Relaxed structures: amorphous Si89Al11 oxynitride with 34% N

A learned potential made each cell by melting and quenching, and DFT then relaxed it at 0 K.

A cell of the glass, with its volume free (Al4N22O43Si35), relaxed in r2SCAN+rVV10:
104
Lattice="11.1063 0 0 0 11.1063 0 0 0 11.1063" pbc="T T T"
Si 0.759 2.541 0.007
Si 9.057 7.507 0.148
O 0.458 5.766 0.244
Si 0.828 7.377 0.192
N 4.49 7.546 0.228
Si 3.283 3.768 0.717
Si 6.18 7.693 0.783
Si 4.392 5.96 0.954
O 3.722 2.335 1.345
Si 9.285 0.685 1.554
O 0.763 2.369 1.627
N 5.963 6.164 1.573
N 1.461 8.154 1.58
N 8.986 7.974 1.709
O 10.743 0.022 1.825
N 3.112 5.117 1.829
N 6.391 8.95 1.91
O 8.191 10.736 1.932
N 2.304 0.184 2.291
O 9.113 2.123 2.278
O 5.009 0.228 2.449
O 8.112 4.548 2.411
Si 8.068 9.138 2.394
Si 2.27 9.555 2.431
Si 0.795 0.964 2.455
Si 3.727 1.214 2.522
Si 6.644 5.169 2.709
O 3.787 9.074 2.669
O 5.693 3.833 2.865
Si 5.244 9.758 2.854
Si 1.061 7.668 3.211
Si 8.87 3.397 3.279
Si 2.665 5.243 3.478
O 10.827 6.864 3.474
O 2.23 6.741 3.835
O 1.335 9.189 3.762
O 1.602 4.103 3.913
O 0.349 1.269 3.955
N 3.753 2.134 4.003
N 10.133 4.213 4.049
O 8.216 9.252 4.037
Si 4.73 3.558 4.139
O 6.664 6.026 4.091
O 3.929 4.93 4.419
O 5.701 9.644 4.409
O 7.944 2.884 4.534
Si 10.211 5.868 4.583
Si 0.435 3.914 5.025
O 8.989 6.708 5.153
Si 7.103 9.421 5.212
Si 7.433 6.447 5.44
Si 0.703 1.059 5.526
O 5.592 3.431 5.473
O 2.251 0.497 5.599
Si 3.663 1.35 5.558
O 5.158 0.692 5.659
Si 7.154 3.47 5.826
N 0.151 5.393 5.881
O 6.94 7.924 5.948
O 0.648 2.645 6
O 10.663 0.222 6.246
O 7.473 5.016 6.285
N 7.54 10.736 6.307
Si 6.364 0.773 6.775
O 3.581 2.206 6.936
N 7.235 2.381 7.15
Al 9.203 0.002 7.167
Si 0.435 6.166 7.347
O 2.018 6.636 7.33
N 10.813 7.691 7.597
O 5.475 0.606 8.14
Si 9.321 8.226 8.092
O 8.196 7.098 8.174
Si 4.285 1.741 8.347
Si 3.021 6.885 8.537
N 9.334 9.819 8.503
O 9.767 1.242 8.606
Si 6.82 3.253 8.641
O 3.946 5.587 8.559
O 0.135 5.256 8.695
O 3.955 8.235 8.708
N 5.158 3.053 8.921
Al 0.544 8.496 9.043
N 6.651 4.992 9.057
O 0.929 10.195 9.065
O 3.161 1.195 9.298
Si 4.974 4.661 9.392
Si 7.684 6.266 9.545
Al 10.441 10.925 9.586
O 7.858 2.734 9.778
Al 2.164 0.017 9.945
Si 9.333 2.176 9.897
N 2.012 7.532 9.94
Si 10.578 5.065 10.202
Si 3.508 8.462 10.312
N 10.486 3.318 10.444
N 9.107 5.872 10.435
O 0.772 1 10.516
N 10.577 8.186 10.55
N 7.334 7.589 10.615
O 2.05 3.444 10.803
O 3.141 9.943 10.779
O 9.331 0.865 10.974
N 4.43 4.659 10.964

A cell of the glass, with its volume free (Al5N21O42Si33), relaxed in r2SCAN+rVV10:
101
Lattice="10.9105 0 0 0 10.9105 0 0 0 10.9105" pbc="T T T"
O 6.34 3.027 0.126
N 3.825 1.795 0.194
O 6.814 5.474 0.335
Al 10.624 4.161 0.412
N 5.212 7.331 0.446
O 5.936 0.513 0.546
N 10.34 7.966 0.47
Si 7.55 3.988 0.65
Si 5.349 2.04 0.925
O 1.489 3.509 0.852
Si 6.901 10.029 0.882
Si 0.117 6.432 1.031
Si 4.488 8.655 1.216
Si 6.493 6.77 1.418
O 8.448 10.011 1.438
O 7.945 7.473 1.546
Si 9.177 8.546 1.67
N 10.051 5.214 1.819
N 1.56 6.403 1.89
N 5.87 9.284 2.127
Al 2.068 4.65 2.223
O 3.822 4.737 2.188
O 3.215 8.456 2.204
N 7.554 4.054 2.357
O 5.466 2.287 2.493
Si 9.033 4.741 3.043
N 5.796 6.634 2.99
Si 2.271 7.376 3.039
O 9.827 8.495 3.149
Si 6.361 3.363 3.366
Si 4.541 5.494 3.437
O 1.249 4.061 3.64
Si 5.941 8.28 3.626
O 9.089 0.707 3.848
O 9.468 3.403 3.914
O 8.608 5.967 3.972
N 3.298 6.471 4.147
O 1.234 8.087 4.056
O 0.547 1.525 4.234
O 2.968 2.334 4.349
O 7.067 2.347 4.438
N 5.275 4.21 4.355
Si 8.645 2.126 4.48
O 7.324 8.247 4.501
Si 1.472 2.803 4.603
Si 10.682 8.595 4.595
O 4.701 8.647 4.653
Si 10.403 0.485 4.846
Al 4.402 2.755 5.083
Si 8.218 7.01 5.132
Si 3.795 7.488 5.43
N 10.844 9.992 5.43
N 9.75 7.59 5.787
N 9.333 1.803 6.098
O 9.334 4.546 6.206
N 1.009 3.132 6.278
O 4.494 1.632 6.366
N 7.339 6.173 6.354
O 4.814 6.754 6.415
O 2.551 7.814 6.456
Si 10.233 3.288 6.592
O 6.846 2.019 7.17
Si 8.341 5.223 7.319
Si 6.128 6.906 7.328
Si 8.196 1.155 7.377
O 8.018 10.509 7.384
Si 10.02 7.508 7.48
Si 5.314 2.015 7.686
O 6.546 8.379 7.755
O 2.733 5.529 7.894
Si 2.216 7.084 7.882
O 0.845 1.001 8.028
Si 1.101 2.654 7.959
O 4.73 3.521 8.024
O 9.193 6.295 8.175
N 10.48 3.338 8.312
N 0.598 7.454 8.318
O 7.923 4.071 8.378
O 5.925 6.012 8.632
Al 7.656 9.346 8.626
Si 3.485 4.326 8.74
O 9.465 8.705 8.717
O 5.257 0.938 8.927
O 8.68 1.554 8.887
O 3.119 7.882 9.033
N 2.314 3.096 9.067
O 2.979 10.866 9.082
Si 9.015 3.12 9.165
Si 1.314 0.268 9.361
Si 10.805 8.34 9.728
Si 2.801 9.27 9.759
N 1.088 9.579 9.839
Si 4.372 0.385 10.19
O 3.959 4.858 10.172
Al 5.288 5.96 10.203
O 7.078 9.545 10.261
O 0.327 5.601 10.541
O 1.216 1.282 10.614
Si 2.303 2.522 10.712
N 9 3.495 10.802
N 3.988 9.74 10.872

A cell of the glass, with its volume free (Al4N22O43Si35), relaxed in r2SCAN+rVV10:
104
Lattice="10.8089 0 0 0 10.8089 0 0 0 10.8089" pbc="T T T"
Si 7.096 4.823 0.202
Si 2.565 0.954 0.713
O 5.606 1.849 0.698
Si 2.467 4.128 0.83
Si 10.054 7.96 0.838
O 0.835 0.866 0.897
Si 9.25 2.806 0.896
O 7.817 3.542 0.973
O 6.543 5.962 1.249
O 10.729 6.513 1.161
N 3.053 2.522 1.332
Si 6.897 7.598 1.343
Si 4.102 8.891 1.279
O 9.267 1.202 1.37
N 2.904 7.624 1.586
O 8.602 7.793 1.576
N 3.402 10.517 1.585
N 0.003 9.259 1.733
O 10.266 3.716 1.757
Si 10.48 0.194 1.921
Si 4.691 2.528 1.871
N 5.661 8.661 2.008
N 1.729 5.008 2.143
Si 10.803 5.222 2.166
O 5.005 4.015 2.404
Si 2.486 6.447 2.747
O 4.897 1.472 3.042
Si 3.857 0.265 3.215
O 7.26 7.646 3.308
Si 0.509 8.555 3.31
N 9.634 5.7 3.365
O 1.181 7.099 3.506
N 10.458 0.39 3.65
O 3.745 6.04 3.647
Si 8.794 7.216 3.667
Si 6.079 8.98 3.735
Si 4.834 4.826 3.834
O 2.502 0.902 3.914
O 4.635 9.893 3.95
O 9.815 8.461 4
O 6.228 5.566 4.149
N 7.338 10.232 4.131
O 1.521 9.423 4.186
Si 8.966 10.723 4.515
Si 1.225 0.157 4.558
Si 9.199 5.128 4.926
O 4.41 3.889 5.024
O 8.207 3.851 5.013
O 8.113 1.418 5.06
Si 6.687 0.527 5.35
Si 6.62 6.632 5.322
N 8.394 6.642 5.321
N 5.848 8.162 5.281
O 5.381 1.444 5.459
O 1.855 3.671 5.785
Si 8.688 2.669 5.987
O 9.533 10.41 6.017
N 10.314 2.276 6.085
O 1.168 0.309 6.175
N 10.257 5.023 6.239
Al 3.464 3.499 6.395
Si 0.457 3.672 6.507
O 6.156 5.883 6.679
Si 4.875 8.636 6.654
O 4.071 10.013 6.729
Si 10.513 0.678 6.789
O 6.691 0.028 6.886
Al 9.585 6.686 6.89
O 3.897 7.308 6.859
Al 4.975 0.668 7.027
O 3.477 1.867 7.286
Si 4.735 6.04 7.409
O 8.179 2.661 7.543
O 0.17 7.526 7.538
N 3.959 4.633 7.77
O 8.319 6.989 8.023
O 0.77 3.386 8.128
O 5.764 8.594 8.054
N 10.139 0.774 8.461
Si 8.847 1.884 8.838
Si 3.478 1.786 8.917
O 5.116 1.302 8.961
O 5.148 6.339 9.036
Si 0.324 7.187 9.092
O 10.758 5.572 9.239
Si 0.209 4.038 9.494
Si 4.379 4.609 9.463
Si 5.563 7.931 9.496
Si 8.327 7.159 9.6
O 7.551 1.544 9.745
O 3.589 3.152 9.697
N 2.341 0.895 9.79
Al 0.529 1.283 9.785
O 1.757 7.4 9.792
Si 6.092 2.23 10.024
N 9.846 2.802 10.02
N 5.979 3.978 9.969
N 9.852 7.959 9.986
O 8.282 5.606 10.216
N 7.003 7.948 10.387
N 4.217 8.308 10.449
O 1.247 3.69 10.651
N 3.413 5.348 10.755
Si 3.03 7.055 10.763

A cell of the glass, with its volume free (Al4N22O43Si35), relaxed in r2SCAN+rVV10:
104
Lattice="11.0365 0 0 0 11.0365 0 0 0 11.0365" pbc="T T T"
Si 9.844 1.386 0.049
O 2.551 4.743 0.022
Si 10.721 9.595 0.335
N 8.201 1.189 0.459
Si 6.619 4.393 0.453
O 3.856 2.564 0.622
O 1.276 9.558 0.683
O 3.121 0.192 0.872
N 5.887 0.545 0.878
N 10.429 4.702 0.921
O 0.974 6.792 0.968
Si 4.337 1.157 1.237
Si 6.293 7.321 1.288
N 10.695 1.906 1.386
O 6.514 3.119 1.424
N 7.009 5.731 1.429
O 7.432 8.413 1.572
Si 7.036 1.596 1.676
Si 10.803 6.132 1.808
N 9.882 9.564 1.817
Si 2.212 10.283 1.8
Si 10.459 3.445 2.042
O 5.113 7.458 2.377
Si 8.768 8.465 2.42
N 9.373 6.767 2.454
O 3.262 9.321 2.581
O 4.449 1.359 2.85
Si 8.16 5.42 2.758
Si 0.329 1.463 2.893
N 8.964 3.748 2.897
N 1.216 0.066 2.954
N 0.789 3.121 3.153
O 0.797 5.729 3.186
O 0.685 8.352 3.153
N 7.121 1.622 3.449
Si 4.136 8.224 3.382
Al 10.941 9.878 3.355
O 9.908 1.3 3.769
O 8.211 9.147 3.833
Si 8.634 2.361 3.922
Si 1.358 7.206 3.905
Si 5.455 1.627 4.078
N 3.044 7.127 4.072
N 7.391 5.59 4.178
Si 0.986 4.333 4.304
O 5.044 8.946 4.553
O 4.892 2.979 4.779
O 10.393 9.834 5.005
O 10.684 4.505 5.124
N 2.508 4.597 5.13
O 5.22 0.442 5.158
Si 8.885 9.431 5.285
Si 2.635 6.289 5.529
O 1.074 6.828 5.475
O 8.707 2.548 5.613
Si 7.437 6.255 5.606
Si 4.882 10.019 5.738
Si 3.794 3.62 5.79
O 8.64 7.85 5.833
O 6.023 6.782 6.197
Al 9.547 4.265 6.362
O 3.419 9.803 6.479
N 8.227 10.467 6.516
Si 8.387 1.202 6.732
O 3.058 2.478 6.66
O 4.709 4.565 6.764
O 3.421 6.765 6.815
N 8.422 5.644 6.887
O 6.907 1.672 7.091
Si 4.88 6.134 7.164
Si 8.938 7.212 7.351
N 5.672 10.049 7.369
O 10.561 3.782 7.649
O 9.653 1.334 7.725
O 10.446 7.433 7.857
Si 7.32 9.757 7.893
Si 3.983 10.075 8.013
Al 5.617 1.119 8.093
Si 2.788 2.004 8.208
N 7.847 8.156 8.277
N 3.828 0.67 8.409
O 1.184 1.804 8.429
Si 10.695 2.407 8.435
N 5.17 6.596 8.719
O 3.378 3.22 9.133
O 3.773 8.964 9.149
Al 6.76 7.208 9.334
O 7.334 10.562 9.349
Si 10.761 7.059 9.404
O 1.235 6.494 9.479
O 6.158 1.772 9.592
O 9.747 5.797 9.705
Si 4.426 7.64 9.883
N 10.074 2.744 9.99
O 10.418 8.325 10.359
Si 6.892 0.66 10.489
O 7.916 4.244 10.493
Si 9.555 4.348 10.471
O 10.406 10.988 10.534
Si 3.778 3.756 10.61
O 5.214 4.542 10.675
N 5.865 7.805 10.771
Si 2.019 6.251 10.882
O 3.294 7.201 10.928
